Relaxed point defects in Ni3Zn (P63/mmc)

Each is one defect in a periodic cell, named by the atoms that it adds and removes. Nearby atoms may have rearranged, and its site needn't be the most stable one. Unless it was free, the lattice is the bulk crystal's, which may come from another functional.

One Ni vacancy (Ni47Zn16, net moment 22.4 μB), relaxed in r2SCAN:
63
Lattice="-2.5051 4.339 -8.1237 2.5051 -4.339 -8.1237 -5.0103 -8.678 0" pbc="T T T"
Zn -2.506 -7.191 -13.27
Ni -3.768 -9.389 -13.201
Ni -4.996 -7.243 -13.207
Ni -3.736 -5.031 -13.2
Ni -1.274 -5.033 -13.204
Ni -2.507 -2.909 -13.205
Zn 0.002 -2.891 -13.196
Ni -1.229 -0.706 -13.199
Ni -3.772 -7.964 -11.183
Zn -5.01 -5.786 -11.171
Ni -2.507 -5.766 -11.188
Ni -3.743 -3.622 -11.155
Ni -1.281 -3.624 -11.167
Zn -2.508 -1.439 -11.169
Ni -0.001 -1.423 -11.167
Ni -1.233 0.713 -11.171
Ni -2.491 -11.582 -9.133
Ni -3.769 -9.397 -9.135
Ni -1.231 -9.37 -9.14
Ni -5.008 -7.266 -9.142
Zn -2.507 -7.23 -9.149
Ni -0.002 -7.248 -9.135
Ni -3.743 -5.051 -9.139
Ni -6.273 -5.049 -9.139
Ni -1.277 -5.048 -9.14
Ni 1.276 -5.045 -9.141
Zn -5.011 -2.852 -9.07
Ni -2.519 -2.907 -9.138
Zn 0 -2.894 -9.14
Ni -3.779 -0.694 -9.137
Ni -1.238 -0.719 -9.132
Zn -2.503 1.448 -9.144
Zn -2.438 -10.139 -7.108
Ni -3.766 -7.988 -7.108
Ni -1.223 -7.98 -7.108
Zn -5.011 -5.817 -7.108
Ni -2.496 -5.788 -7.108
Zn -0.001 -5.778 -7.108
Ni -6.297 -3.676 -7.108
Ni -3.728 -3.673 -7.108
Ni -1.275 -3.619 -7.108
Ni 1.27 -3.62 -7.108
Zn -2.571 -1.463 -7.108
Ni 0.002 -1.431 -7.108
Ni -3.794 0.696 -7.108
Ni -1.245 0.69 -7.108
Ni -2.517 2.891 -7.108
Ni -3.769 -9.397 -5.082
Ni -5.008 -7.266 -5.074
Zn -2.507 -7.23 -5.068
Ni -3.743 -5.051 -5.077
Ni -1.277 -5.048 -5.076
Ni -2.519 -2.907 -5.079
Zn 0 -2.894 -5.076
Ni -1.238 -0.719 -5.084
Ni -3.743 -3.622 -3.061
Ni -3.772 -7.964 -3.033
Zn -5.01 -5.786 -3.045
Ni -2.507 -5.766 -3.029
Ni -1.281 -3.624 -3.05
Zn -2.508 -1.439 -3.047
Ni -0.001 -1.423 -3.05
Ni -1.233 0.713 -3.045

One Zn vacancy (Ni48Zn15, net moment 23.9 μB), relaxed in r2SCAN:
63
Lattice="-2.5051 4.339 -8.1237 2.5051 -4.339 -8.1237 -5.0103 -8.678 0" pbc="T T T"
Ni -3.778 -9.38 -13.208
Ni -5.009 -7.213 -13.24
Zn -2.507 -7.232 -13.201
Ni -3.771 -5.07 -13.239
Ni -1.281 -5.054 -13.207
Ni -2.512 -2.922 -13.207
Zn 0.002 -2.891 -13.2
Ni -1.229 -0.702 -13.207
Ni -3.782 -7.969 -11.17
Zn -5.012 -5.787 -11.167
Ni -2.511 -5.764 -11.178
Ni -3.743 -3.632 -11.178
Ni -1.272 -3.627 -11.172
Zn -2.504 -1.446 -11.17
Ni 0.005 -1.421 -11.163
Ni -1.229 0.715 -11.177
Ni -2.503 -11.552 -9.1
Ni -3.741 -9.409 -9.1
Ni -1.266 -9.409 -9.101
Ni -5.002 -7.26 -9.132
Ni -0.007 -7.261 -9.133
Zn -2.506 -7.233 -9.139
Ni -3.737 -5.05 -9.139
Ni -1.272 -5.051 -9.14
Ni -6.283 -5.041 -9.132
Ni 1.276 -5.041 -9.133
Zn -5.012 -2.893 -9.139
Ni -2.505 -2.915 -9.14
Zn 0.003 -2.891 -9.136
Ni -3.786 -0.715 -9.133
Ni -1.222 -0.713 -9.133
Zn -2.503 1.448 -9.14
Ni -3.755 -8.006 -7.108
Ni -1.259 -8.007 -7.108
Zn -5.01 -5.785 -7.108
Ni -2.506 -5.772 -7.108
Zn -0.002 -5.786 -7.108
Ni -6.306 -3.588 -7.108
Ni -3.747 -3.623 -7.108
Ni -1.269 -3.625 -7.108
Ni 1.296 -3.587 -7.108
Ni -5.059 -1.426 -7.108
Zn -2.506 -1.448 -7.108
Ni 0.047 -1.423 -7.108
Ni -3.785 0.707 -7.108
Ni -1.227 0.708 -7.108
Ni -2.506 2.922 -7.108
Ni -3.741 -9.409 -5.116
Ni -5.002 -7.26 -5.085
Zn -2.506 -7.233 -5.077
Ni -3.737 -5.05 -5.077
Ni -1.272 -5.051 -5.076
Ni -2.505 -2.915 -5.076
Zn 0.003 -2.891 -5.08
Ni -1.222 -0.713 -5.083
Ni 0.005 -1.421 -3.053
Ni -3.782 -7.969 -3.046
Zn -5.012 -5.787 -3.049
Ni -2.511 -5.764 -3.038
Ni -3.743 -3.632 -3.038
Ni -1.272 -3.627 -3.045
Zn -2.504 -1.446 -3.046
Ni -1.229 0.715 -3.04
